Relaxed structures from a DFT study of gaseous AlF3(thf); name: trifluoro(tetrahydrofuran)aluminium

They can include metastable forms and fragments. An ion may have rearranged or come apart. Learned potentials proposed many of the starting structures.

The neutral form of AlF3(thf) (1 Al, 4 C, 3 F, 8 H and 1 O atoms, singlet), relaxed in ωB97X-D3(BJ):
17
pbc="F F F"
Al 1.85 -0.481 -1.458
F 1.667 -2.015 -2.067
F 1.226 0.739 -2.411
F 3.251 -0.1 -0.651
C -1.642 0.193 0.211
C -0.82 0.711 1.395
C 0.598 0.672 0.85
O 0.602 -0.483 -0.049
C -0.765 -0.92 -0.342
H -1.771 0.984 -0.544
H -2.636 -0.176 0.5
H -0.919 0.038 2.261
H -1.108 1.723 1.712
H 0.842 1.564 0.252
H 1.384 0.502 1.596
H -0.847 -1.07 -1.427
H -0.911 -1.881 0.172

The cation of AlF3(thf) (1 Al, 4 C, 3 F, 8 H and 1 O atoms, charge +1, doublet), relaxed in ωB97X-D3(BJ):
17
pbc="F F F"
Al 2.741 -1.195 1.384
F 1.34 -1.666 0.641
F 3.789 -2.238 2.044
F 2.887 0.44 1.348
C -1.046 0.801 0.561
C -1.869 0.001 -0.459
C -0.789 -0.602 -1.343
O 0.313 0.296 -1.304
C 0.15 1.253 -0.261
H -0.704 0.161 1.388
H -1.593 1.652 0.987
H -2.522 0.655 -1.059
H -2.494 -0.774 0.004
H -0.993 -0.808 -2.408
H -0.34 -1.536 -0.92
H -0.011 2.203 -0.827
H 1.139 1.357 0.224

The anion of AlF3(thf) (1 Al, 4 C, 3 F, 8 H and 1 O atoms, charge -1, doublet), relaxed in ωB97X-D3(BJ):
17
pbc="F F F"
Al 1.673 -0.481 -1.623
F 1.137 -1.339 -2.993
F 1.333 1.17 -1.883
F 3.341 -0.681 -1.405
C -1.298 0.078 0.065
C -0.95 0.794 1.386
C 0.452 1.309 1.452
O 0.837 -1.081 -0.205
C -0.544 -1.239 -0.141
H -1.078 0.751 -0.781
H -2.386 -0.13 0.044
H -1.145 0.107 2.23
H -1.66 1.638 1.504
H 0.821 1.943 0.64
H 1.203 0.806 2.068
H -0.94 -1.723 -1.06
H -0.795 -1.921 0.702

The neutral form of AlF2(thf) (1 Al, 4 C, 2 F, 8 H and 1 O atoms, doublet), relaxed in ωB97X-D3(BJ):
16
pbc="F F F"
Al -1.288 -2.095 -0.249
F 0.002 -3.008 -0.819
F -1.198 -1.769 1.404
C -0.003 1.125 0.881
C 1.227 0.355 0.346
C 0.785 -0.149 -1.024
O -0.649 -0.349 -0.869
C -1.125 0.8 -0.114
H -0.269 0.779 1.888
H 0.171 2.21 0.922
H 2.128 0.982 0.273
H 1.455 -0.501 0.997
H 1.216 -1.108 -1.332
H 0.922 0.604 -1.818
H -1.3 1.61 -0.839
H -2.076 0.514 0.353

The cation of AlF2(thf) (1 Al, 4 C, 2 F, 8 H and 1 O atoms, charge +1, singlet), relaxed in ωB97X-D3(BJ):
16
pbc="F F F"
Al -1.344 -2.008 -0.885
F -0.43 -2.986 -1.793
F -2.887 -1.964 -0.402
C 0.093 1.517 0.564
C 1.395 0.724 0.408
C 1.031 -0.365 -0.581
O -0.418 -0.633 -0.268
C -0.97 0.439 0.631
H 0.08 2.137 1.471
H -0.077 2.175 -0.303
H 2.222 1.338 0.026
H 1.71 0.287 1.368
H 1.562 -1.317 -0.461
H 1.059 -0.037 -1.629
H -1.955 0.713 0.231
H -1.072 -0.019 1.625

The anion of AlF2(thf) (1 Al, 4 C, 2 F, 8 H and 1 O atoms, charge -1, singlet), relaxed in ωB97X-D3(BJ):
16
pbc="F F F"
Al 1.02 -1.467 3.176
F 0.574 -1.825 1.531
F 1.317 0.241 3.028
C -1.213 0.302 -0.106
C 0.103 1.106 0.015
C 1.031 0.408 -0.987
O 0.168 -0.163 -1.972
C -0.914 -0.715 -1.221
H -1.459 -0.211 0.834
H -2.056 0.957 -0.381
H -0.053 2.158 -0.273
H 0.515 1.071 1.034
H 1.602 -0.39 -0.479
H 1.728 1.086 -1.504
H -1.753 -0.88 -1.916
H -0.608 -1.678 -0.777
